Relaxed structures: Fm-3m Ag(100) on Pnma YF3(010)

10 cells of Ag(100) on 3 of YF3(010), with [01-3] along [100]; the film is strained by +0.8% and −1.3% in the plane and +0.3% along its normal. The learned potential PET-MAD placed the film on the substrate, for up to three pairs of terminations. DFT then relaxed up to 6 Å on each side of the interface, with the rest of the substrate held and the rest of the film rigid, and the same atoms of each slab alone.

The interface (Ag60F108Y36), relaxed in r2SCAN+rVV10:
204
Lattice="0 6.3697 0 -13.0189 0 0 0 0 46.08" pbc="T T F"
F -9.278 1.006 6.927
F -4.939 1.006 6.927
F -0.599 1.006 6.927
F -10.25 4.191 6.927
F -5.91 4.191 6.927
F -1.571 4.191 6.927
F -11.294 0.131 8.152
F -6.954 0.131 8.152
F -2.614 0.131 8.152
Y -10.507 2.375 8.196
Y -6.168 2.375 8.196
Y -1.828 2.375 8.196
F -12.57 3.318 8.152
F -8.231 3.318 8.152
F -3.891 3.318 8.152
Y -9.02 5.559 8.195
Y -4.68 5.559 8.195
Y -0.341 5.559 8.195
F -9.229 1.052 9.512
F -4.889 1.052 9.512
F -0.55 1.052 9.512
F -10.299 4.237 9.514
F -5.959 4.237 9.514
F -1.619 4.237 9.514
F -11.368 2.14 10.347
F -7.028 2.14 10.347
F -2.689 2.14 10.347
F -12.499 5.327 10.347
F -8.159 5.327 10.347
F -3.819 5.327 10.347
Y -12.746 0.836 11.639
Y -8.407 0.836 11.639
Y -4.067 0.836 11.639
F -9.048 3.051 11.648
F -4.709 3.051 11.648
F -0.369 3.051 11.648
Y -11.126 4.021 11.639
Y -6.786 4.021 11.639
Y -2.446 4.021 11.639
F -10.478 6.234 11.648
F -6.138 6.234 11.648
F -1.799 6.234 11.648
F -11.36 2.127 12.927
F -7.02 2.127 12.927
F -2.68 2.127 12.927
F -12.508 5.311 12.927
F -8.169 5.311 12.927
F -3.829 5.311 12.927
F -9.19 1.058 13.79
F -4.85 1.058 13.79
F -0.511 1.058 13.79
F -10.338 4.243 13.79
F -5.999 4.243 13.79
F -1.659 4.243 13.79
F -11.218 0.134 15.067
F -6.879 0.134 15.067
F -2.539 0.134 15.067
Y -10.578 2.351 15.067
Y -6.238 2.351 15.067
Y -1.898 2.351 15.067
F -12.65 3.319 15.067
F -8.31 3.319 15.067
F -3.97 3.319 15.067
Y -8.951 5.535 15.067
Y -4.611 5.535 15.067
Y -0.272 5.535 15.067
F -9.19 1.058 16.345
F -4.85 1.058 16.345
F -0.511 1.058 16.345
F -10.338 4.243 16.345
F -5.999 4.243 16.345
F -1.659 4.243 16.345
F -11.36 2.127 17.207
F -7.02 2.127 17.207
F -2.68 2.127 17.207
F -12.508 5.311 17.207
F -8.169 5.311 17.207
F -3.829 5.311 17.207
Y -12.747 0.834 18.484
Y -8.408 0.834 18.484
Y -4.068 0.834 18.484
F -9.049 3.051 18.484
F -4.709 3.051 18.484
F -0.369 3.051 18.484
Y -11.121 4.019 18.484
Y -6.781 4.019 18.484
Y -2.441 4.019 18.484
F -10.48 6.236 18.484
F -6.14 6.236 18.484
F -1.801 6.236 18.484
F -11.36 2.127 19.762
F -7.02 2.127 19.762
F -2.68 2.127 19.762
F -12.508 5.311 19.762
F -8.169 5.311 19.762
F -3.829 5.311 19.762
F -9.19 1.058 20.625
F -4.85 1.058 20.625
F -0.511 1.058 20.625
F -10.338 4.243 20.625
F -5.999 4.243 20.625
F -1.659 4.243 20.625
F -11.222 0.139 21.893
F -6.883 0.138 21.894
F -2.545 0.139 21.891
Y -10.57 2.352 21.901
Y -6.232 2.352 21.903
Y -1.894 2.352 21.9
F -12.644 3.324 21.894
F -8.305 3.323 21.895
F -3.966 3.325 21.895
Y -8.956 5.537 21.902
Y -4.618 5.538 21.902
Y -0.277 5.537 21.898
F -9.203 1.045 23.197
F -4.864 1.048 23.198
F -0.524 1.048 23.193
F -10.321 4.229 23.199
F -5.982 4.229 23.2
F -1.644 4.233 23.194
F -11.398 2.13 24.017
F -7.061 2.131 24.023
F -2.724 2.135 24.017
F -12.467 5.316 24.013
F -8.128 5.316 24.023
F -3.793 5.319 24.023
Y -12.702 0.812 25.323
Y -8.363 0.81 25.337
Y -4.022 0.816 25.337
Y -11.169 3.994 25.334
Y -6.829 3.995 25.336
Y -2.482 4.002 25.325
F -9.107 3.045 25.372
F -4.766 3.049 25.375
F -0.426 3.047 25.362
F -10.422 6.225 25.376
F -6.077 6.229 25.375
F -1.743 6.239 25.363
F -11.419 2.149 26.565
F -7.076 2.15 26.572
F -2.72 2.164 26.562
F -12.473 5.336 26.555
F -8.11 5.34 26.574
F -3.76 5.34 26.571
Ag -5.545 1.065 29.018
Ag -8.182 2.346 29.03
Ag -1.63 2.347 29.014
Ag -4.28 3.607 29.021
Ag -6.843 4.899 29.039
Ag -0.357 4.894 29.019
Ag -9.479 6.174 29.026
Ag -2.944 6.165 29.028
Ag -12.066 1.08 29.052
Ag -10.746 3.635 29.052
Ag -7.509 0.441 31.035
Ag -1.003 0.436 31.026
Ag -10.105 1.707 31.041
Ag -3.602 1.71 31.022
Ag -12.723 2.991 31.035
Ag -6.209 2.982 31.029
Ag -8.803 4.262 31.04
Ag -2.302 4.252 31.019
Ag -11.417 5.533 31.039
Ag -4.902 5.532 31.029
Ag -12.067 1.075 33.076
Ag -5.552 1.075 33.079
Ag -8.155 2.349 33.084
Ag -1.653 2.346 33.081
Ag -10.765 3.62 33.079
Ag -4.25 3.621 33.074
Ag -6.852 4.897 33.08
Ag -0.351 4.897 33.082
Ag -9.46 6.168 33.087
Ag -2.951 6.168 33.074
Ag -7.507 0.436 35.119
Ag -0.998 0.436 35.119
Ag -10.111 1.711 35.119
Ag -3.601 1.711 35.119
Ag -12.715 2.984 35.119
Ag -6.205 2.984 35.119
Ag -8.809 4.258 35.119
Ag -2.3 4.258 35.119
Ag -11.413 5.532 35.119
Ag -4.903 5.532 35.119
Ag -12.067 1.072 37.173
Ag -5.558 1.072 37.173
Ag -8.162 2.346 37.173
Ag -1.652 2.346 37.173
Ag -10.765 3.62 37.173
Ag -4.256 3.62 37.173
Ag -6.86 4.894 37.173
Ag -0.35 4.894 37.173
Ag -9.463 6.168 37.173
Ag -2.954 6.168 37.173
Ag -7.511 0.436 39.189
Ag -1.001 0.436 39.189
Ag -10.114 1.71 39.189
Ag -3.605 1.71 39.189
Ag -12.718 2.984 39.189
Ag -6.209 2.984 39.189
Ag -8.813 4.258 39.189
Ag -2.303 4.258 39.189
Ag -11.416 5.532 39.189
Ag -4.907 5.532 39.189

The strained slab of Fm-3m Ag(100) alone (Ag60), relaxed in r2SCAN+rVV10:
60
Lattice="0 6.3697 0 -13.0189 0 0 0 0 24" pbc="T T F"
Ag -12.06 1.076 6.908
Ag -5.551 1.076 6.908
Ag -8.154 2.35 6.908
Ag -1.645 2.35 6.908
Ag -10.758 3.624 6.908
Ag -4.249 3.624 6.908
Ag -6.852 4.898 6.908
Ag -0.343 4.898 6.908
Ag -9.456 6.172 6.908
Ag -2.947 6.172 6.908
Ag -7.503 0.438 8.924
Ag -0.994 0.438 8.924
Ag -10.107 1.712 8.924
Ag -3.598 1.712 8.924
Ag -12.711 2.986 8.924
Ag -6.201 2.986 8.924
Ag -8.805 4.26 8.924
Ag -2.296 4.26 8.924
Ag -11.409 5.534 8.924
Ag -4.899 5.534 8.924
Ag -12.059 1.074 10.978
Ag -5.549 1.074 10.978
Ag -8.153 2.348 10.978
Ag -1.644 2.348 10.978
Ag -10.757 3.622 10.978
Ag -4.247 3.622 10.978
Ag -6.851 4.896 10.978
Ag -0.342 4.896 10.978
Ag -9.455 6.17 10.978
Ag -2.946 6.17 10.978
Ag -7.501 0.437 13.022
Ag -0.992 0.437 13.022
Ag -10.105 1.711 13.022
Ag -3.595 1.711 13.022
Ag -12.709 2.985 13.022
Ag -6.199 2.985 13.022
Ag -8.803 4.259 13.022
Ag -2.293 4.259 13.022
Ag -11.407 5.533 13.022
Ag -4.897 5.533 13.022
Ag -12.061 1.072 15.077
Ag -5.552 1.072 15.077
Ag -8.155 2.346 15.077
Ag -1.646 2.346 15.077
Ag -10.759 3.62 15.077
Ag -4.25 3.62 15.077
Ag -6.853 4.894 15.077
Ag -0.344 4.894 15.077
Ag -9.457 6.168 15.077
Ag -2.948 6.168 15.077
Ag -7.505 0.437 17.092
Ag -0.995 0.437 17.092
Ag -10.108 1.711 17.092
Ag -3.599 1.711 17.092
Ag -12.712 2.985 17.092
Ag -6.203 2.985 17.092
Ag -8.806 4.258 17.092
Ag -2.297 4.258 17.092
Ag -11.41 5.532 17.092
Ag -4.901 5.532 17.092
